Relaxed structures from a DFT study of the etch step *AlCl2 + Cl2(g) → *AlCl2-Cl + Cl (on 1 Al and 1 N) (Cl2 splitting its Cl-Cl bond; once the site has reacted with 2 Cl2) on bare AlN(10-10)

They can include metastable forms and reference structures, such as a clean host or a free molecule. Learned potentials proposed many of the starting structures, and made any amorphous part.

A slab (Al48Cl4N48), relaxed in r2SCAN+rVV10 with the first 48 atoms held:
100
Lattice="10.556 0 0 -4.6852 8.7729 0 0 0 27.5" pbc="T T F"
N 8.3 0.931 6.001
N 0.482 2.393 6
N 3.22 3.856 6
N 5.958 5.318 6
N -1.861 6.78 6
N 0.877 8.242 6
Al 1.306 0.851 6.201
Al 4.044 2.313 6.201
Al 6.782 3.775 6.202
Al -1.037 5.237 6.201
Al 1.701 6.699 6.201
Al 4.439 8.161 6.201
Al 6.656 0.716 6.763
N 3.024 0.928 6.84
Al -1.162 2.178 6.763
N 5.762 2.39 6.84
Al 1.576 3.64 6.763
N -2.057 3.853 6.84
Al 4.313 5.102 6.763
N 0.681 5.315 6.84
Al -3.505 6.564 6.763
N 3.419 6.777 6.84
Al -0.767 8.026 6.763
N -4.399 8.239 6.84
N 6.92 0.221 8.64
N -0.898 1.683 8.64
N 1.84 3.146 8.64
N 4.577 4.608 8.64
N -3.241 6.07 8.64
N -0.503 7.532 8.64
Al -0.009 0.019 8.68
Al 2.728 1.482 8.68
Al 5.466 2.944 8.681
Al -2.352 4.406 8.681
Al 0.386 5.868 8.68
Al 3.124 7.33 8.68
Al 5.277 0.003 9.512
N 1.644 0.218 9.535
Al 8.015 1.465 9.512
N 4.381 1.68 9.535
Al 0.197 2.927 9.512
N 7.119 3.143 9.536
Al 2.934 4.389 9.512
N -0.699 4.605 9.535
Al 5.673 5.851 9.512
N 2.039 6.067 9.535
Al -2.146 7.314 9.512
N 4.777 7.529 9.535
Al 1.363 0.743 11.321
N 8.27 0.946 11.342
Al 4.118 2.206 11.342
N 0.47 2.416 11.32
Al 6.836 3.658 11.343
N 3.224 3.888 11.342
Al -0.983 5.137 11.327
N 5.958 5.341 11.325
Al 1.767 6.589 11.343
N -1.871 6.798 11.291
Al 4.486 8.04 11.341
N 0.857 8.254 11.324
Al 6.603 0.729 12.236
N 3 0.944 12.192
Al 9.372 2.21 12.176
N 5.751 2.419 12.226
Al 1.561 3.675 12.176
N -2.053 3.883 12.219
Al 4.331 5.153 12.236
N 0.654 5.329 12.219
Al -3.497 6.599 12.193
N 3.401 6.801 12.226
Al -0.801 8.039 12.192
N -4.399 8.267 12.192
Al 2.84 1.49 13.983
N 9.668 1.638 13.994
N 1.871 3.111 13.994
Al 8.122 4.381 14.02
Al 0.452 5.922 14.02
N -3.182 6.101 13.971
N -0.561 7.5 13.971
Al 5.792 8.704 13.983
N 6.863 0.163 14.09
Al 5.496 2.909 14.118
N 4.658 4.623 14.09
Al 3.136 7.286 14.118
Al 7.944 1.526 14.668
Al 2.923 4.483 14.668
N 1.642 0.221 14.84
N 4.389 1.673 14.84
Al 0.235 2.854 14.762
N 7.166 3.098 14.849
N -0.655 4.522 14.762
N 2.05 6.003 14.849
N 4.778 7.519 14.84
Al 5.127 0.038 14.892
Al 5.727 5.996 14.892
Al -2.127 7.278 15.039
Cl 1.181 1.085 16.327
Cl -0.508 4.246 16.546
Cl 7.049 6.252 16.818
Cl -0.509 7.853 16.818

A slab (Al48Cl6N48), relaxed in r2SCAN+rVV10 with the first 48 atoms held:
102
Lattice="10.556 0 0 -4.6852 8.7729 0 0 0 27.5" pbc="T T F"
N 8.3 0.931 6.001
N 0.482 2.393 6
N 3.22 3.856 6
N 5.958 5.318 6
N -1.861 6.78 6
N 0.877 8.242 6
Al 1.306 0.851 6.201
Al 4.044 2.313 6.201
Al 6.782 3.775 6.202
Al -1.037 5.237 6.201
Al 1.701 6.699 6.201
Al 4.439 8.161 6.201
Al 6.656 0.716 6.763
N 3.024 0.928 6.84
Al -1.162 2.178 6.763
N 5.762 2.39 6.84
Al 1.576 3.64 6.763
N -2.057 3.853 6.84
Al 4.313 5.102 6.763
N 0.681 5.315 6.84
Al -3.505 6.564 6.763
N 3.419 6.777 6.84
Al -0.767 8.026 6.763
N -4.399 8.239 6.84
N 6.92 0.221 8.64
N -0.898 1.683 8.64
N 1.84 3.146 8.64
N 4.577 4.608 8.64
N -3.241 6.07 8.64
N -0.503 7.532 8.64
Al -0.009 0.019 8.68
Al 2.728 1.482 8.68
Al 5.466 2.944 8.681
Al -2.352 4.406 8.681
Al 0.386 5.868 8.68
Al 3.124 7.33 8.68
Al 5.277 0.003 9.512
N 1.644 0.218 9.535
Al 8.015 1.465 9.512
N 4.381 1.68 9.535
Al 0.197 2.927 9.512
N 7.119 3.143 9.536
Al 2.934 4.389 9.512
N -0.699 4.605 9.535
Al 5.673 5.851 9.512
N 2.039 6.067 9.535
Al -2.146 7.314 9.512
N 4.777 7.529 9.535
Al 1.363 0.746 11.319
N 8.271 0.948 11.341
Al 4.116 2.205 11.34
N 0.466 2.417 11.321
Al 6.838 3.661 11.343
N 3.224 3.886 11.343
Al -0.983 5.136 11.326
N 5.959 5.341 11.327
Al 1.765 6.59 11.338
N -1.871 6.796 11.292
Al 4.486 8.042 11.34
N 0.857 8.257 11.32
Al 6.609 0.724 12.24
N 2.999 0.945 12.195
Al 9.371 2.205 12.189
N 5.754 2.42 12.228
Al 1.56 3.672 12.18
N -2.057 3.883 12.233
Al 4.329 5.154 12.234
N 0.655 5.327 12.213
Al -3.497 6.602 12.194
N 3.4 6.799 12.217
Al -0.8 8.04 12.189
N -4.397 8.268 12.187
Al 2.835 1.484 13.991
N 9.671 1.64 13.996
N 1.871 3.108 14
Al 8.147 4.409 14.024
Al 0.453 5.923 14.008
N -3.183 6.108 13.979
N -0.561 7.5 13.963
Al 5.797 8.709 13.976
N 6.855 0.153 14.071
Al 5.461 2.899 14.092
N 4.655 4.623 14.092
Al 3.128 7.282 14.103
Al 7.982 1.436 14.745
Al 2.918 4.483 14.674
N 1.637 0.219 14.846
N 4.389 1.664 14.846
Al 0.239 2.846 14.781
N 7.167 3.072 14.783
N -0.641 4.525 14.771
N 2.046 6.004 14.84
N 4.769 7.531 14.821
Al 5.133 0.028 14.891
Al 5.715 6.008 14.9
Al -2.12 7.286 15.044
Cl 1.153 1.074 16.332
Cl -0.41 4.312 16.552
Cl 7.567 2.13 16.838
Cl 6.986 6.165 16.822
Cl -0.576 7.834 16.806
Cl 8.21 0.89 18.564

A slab (Al48Cl6N48), relaxed in r2SCAN+rVV10 with the first 48 atoms held:
102
Lattice="10.556 0 0 -4.6852 8.7729 0 0 0 27.5" pbc="T T F"
N 8.3 0.931 6.001
N 0.482 2.393 6
N 3.22 3.856 6
N 5.958 5.318 6
N -1.861 6.78 6
N 0.877 8.242 6
Al 1.306 0.851 6.201
Al 4.044 2.313 6.201
Al 6.782 3.775 6.202
Al -1.037 5.237 6.201
Al 1.701 6.699 6.201
Al 4.439 8.161 6.201
Al 6.656 0.716 6.763
N 3.024 0.928 6.84
Al -1.162 2.178 6.763
N 5.762 2.39 6.84
Al 1.576 3.64 6.763
N -2.057 3.853 6.84
Al 4.313 5.102 6.763
N 0.681 5.315 6.84
Al -3.505 6.564 6.763
N 3.419 6.777 6.84
Al -0.767 8.026 6.763
N -4.399 8.239 6.84
N 6.92 0.221 8.64
N -0.898 1.683 8.64
N 1.84 3.146 8.64
N 4.577 4.608 8.64
N -3.241 6.07 8.64
N -0.503 7.532 8.64
Al -0.009 0.019 8.68
Al 2.728 1.482 8.68
Al 5.466 2.944 8.681
Al -2.352 4.406 8.681
Al 0.386 5.868 8.68
Al 3.124 7.33 8.68
Al 5.277 0.003 9.512
N 1.644 0.218 9.535
Al 8.015 1.465 9.512
N 4.381 1.68 9.535
Al 0.197 2.927 9.512
N 7.119 3.143 9.536
Al 2.934 4.389 9.512
N -0.699 4.605 9.535
Al 5.673 5.851 9.512
N 2.039 6.067 9.535
Al -2.146 7.314 9.512
N 4.777 7.529 9.535
Al 1.352 0.74 11.331
N 8.273 0.948 11.34
Al 4.109 2.198 11.334
N 0.457 2.402 11.331
Al 6.842 3.653 11.34
N 3.213 3.886 11.339
Al -0.975 5.14 11.314
N 5.958 5.343 11.321
Al 1.768 6.597 11.339
N -1.864 6.808 11.286
Al 4.48 8.058 11.335
N 0.874 8.265 11.334
N 2.99 0.938 12.193
Al 9.359 2.189 12.225
N 5.744 2.411 12.192
Al 1.549 3.664 12.181
N -2.032 3.877 12.182
Al 4.324 5.146 12.22
N 0.661 5.331 12.204
Al -3.493 6.606 12.173
N 3.416 6.816 12.238
Al -0.787 8.046 12.195
N 6.127 8.263 12.244
Al 6.629 0.743 12.279
N -3.135 6.119 13.917
Al 2.838 1.48 13.989
Al 5.473 2.898 14.045
N 1.854 3.094 14.003
Al 8.172 4.397 13.951
N 4.622 4.603 14.044
Al 0.454 5.925 14
N -0.531 7.513 13.97
Al 5.811 8.754 14.027
N 6.915 0.215 14.138
N 9.617 1.632 14.067
Al 3.074 7.298 14.075
N -0.634 4.535 14.74
Al 2.907 4.469 14.659
N 4.395 1.672 14.817
Al 0.22 2.845 14.8
N 7.086 3.256 14.754
N 2.052 6.001 14.818
Al 5.165 0.051 14.92
N 1.648 0.202 14.866
Al 5.89 5.712 14.878
N 4.845 7.347 14.852
Al 7.884 1.641 15.003
Al -2.085 7.271 15.028
Cl 1.211 1.064 16.366
Cl -0.438 4.292 16.519
Cl 4.379 7.351 16.575
Cl 7.253 6.145 16.753
Cl -0.45 7.89 16.822
Cl 8.095 1.471 17.141
